Relaxed surfaces of CdAlSiAs3 (P21)

Miller indices refer to the conventional cell with roughly a = 7.0 Å, b = 6.6 Å, c = 7.0 Å, beta = 120.1°. A slab's termination, or an adsorbate's site, needn't be the most stable one. Unless it was free, the lattice is the bulk crystal's, which may come from another functional.

A (100) slab (4 Al, 12 As, 4 Cd and 4 Si atoms), relaxed in r2SCAN:
24
Lattice="6.6307 0 0 0 7.0131 0 0 0 24.6483" pbc="T T F"
As 2.308 2.04 7.084
As 6.033 4.624 7.151
Cd 3.507 4.279 7.725
Si 0.234 2.606 7.803
As 5.67 1.069 9.019
Al 3.2 1.251 9.219
Al 6.597 5.805 9.228
As 2.42 5.935 9.497
As 2.576 2.497 11.232
Cd 6.578 2.304 11.254
As 5.62 4.807 11.303
Si 3.202 4.735 11.364
As 2.304 5.681 13.345
Si 6.518 5.754 13.284
As 5.891 0.979 13.416
Cd 3.263 1.172 13.394
As 5.735 4.553 15.151
Al 6.515 2.224 15.429
Al 3.282 4.684 15.42
As 2.355 2.406 15.63
Si 3.55 0.869 16.846
Cd 0.192 6.209 16.923
As 2.718 5.865 17.498
As 5.623 1.436 17.564

A (10-1) slab (4 Al, 12 As, 4 Cd and 4 Si atoms), relaxed in r2SCAN:
24
Lattice="6.6307 0 0 0 7.0285 0 0 0 24.5175" pbc="T T F"
As 5.771 1.534 7.053
As 2.711 5.751 7.179
Cd 0.189 6.238 7.662
Al 3.577 0.893 7.79
Si 6.477 2.341 9.124
As 2.273 2.484 9.103
Si 3.206 4.672 9.184
As 5.619 4.551 9.35
As 5.887 1.138 11.043
As 2.408 5.666 11.172
Al 6.577 5.832 11.244
Cd 3.251 1.172 11.252
Cd 6.566 2.368 13.266
Al 3.262 4.736 13.273
As 5.723 4.902 13.345
As 2.572 2.402 13.475
As 2.304 6.017 15.168
Si 6.521 5.897 15.333
As 5.588 1.056 15.414
Si 3.162 1.199 15.394
Al 0.262 2.647 16.728
Cd 3.505 4.33 16.855
As 6.026 4.818 17.338
As 2.456 2.006 17.465

A (101) slab (6 Al, 18 As, 6 Cd and 6 Si atoms), relaxed in r2SCAN:
36
Lattice="6.6307 0 0 0 12.168 0 0 0 22.813" pbc="T T F"
As 2.85 4.324 6.948
As 2.354 12.018 7.024
As 2.502 8.049 7.366
Cd 0.423 3.99 7.695
Si 0.309 12.071 7.906
Al 0.224 8.129 8.034
As 5.635 10.19 8.167
Cd 3.138 2.07 8.324
As 5.814 1.807 8.494
Si 3.147 6.044 8.465
Al 3.144 10.182 8.456
As 5.614 6.101 8.618
As 2.284 5.934 10.713
Si 6.499 5.981 10.83
Cd 6.542 10.138 10.789
As 2.553 10.283 10.821
As 2.382 1.968 10.932
Al 6.544 1.988 10.851
As 5.697 4.041 11.882
Si 3.183 0.029 11.983
Al 3.228 4.022 11.962
As 5.868 7.894 11.992
Cd 3.227 8.039 12.024
As 5.6 0.076 12.1
As 2.298 12.076 14.195
As 2.499 4.202 14.319
Si 6.462 12.134 14.348
Al 6.459 7.995 14.358
Cd 6.454 3.94 14.489
As 2.32 7.988 14.646
Al 3.539 10.048 14.779
Si 3.625 6.106 14.907
Cd 3.738 2.019 15.118
As 5.818 10.128 15.447
As 5.669 6.16 15.789
As 6.165 1.686 15.865

A (20-1) slab (6 Al, 18 As, 6 Cd and 6 Si atoms), relaxed in r2SCAN:
36
Lattice="6.6307 0 0 0 12.1499 0 0 0 22.8427" pbc="T T F"
As 2.549 9.869 6.83
As 2.337 2.2 7.229
As 2.809 5.972 7.248
Cd 0.311 6.102 7.843
Al 0.45 10.139 7.799
Si 0.215 2.012 7.983
As 5.788 0.017 8.138
Cd 3.117 11.983 8.314
Al 3.176 8.121 8.417
Si 3.129 4.037 8.514
As 5.592 3.9 8.553
As 5.698 8.287 8.652
Cd 6.537 0.004 10.793
As 2.383 3.947 10.756
As 2.284 8.239 10.784
Al 6.55 4.101 10.863
Si 6.492 8.158 10.873
As 2.548 12.07 10.92
As 5.864 6.182 11.922
Al 3.235 2.001 11.98
Cd 3.221 6.098 12.05
Si 3.177 10.094 11.97
As 5.698 2.154 12.087
As 5.6 10.012 12.059
As 2.382 9.965 14.191
Si 6.444 2.065 14.329
As 2.276 2.202 14.29
Al 6.492 10.131 14.426
Cd 6.432 6.269 14.529
As 2.472 6.085 14.705
Si 3.531 4.09 14.859
Cd 3.626 0 15
Al 3.765 8.113 15.044
As 6.124 0.129 15.595
As 5.652 3.901 15.613
As 5.865 8.383 16.013
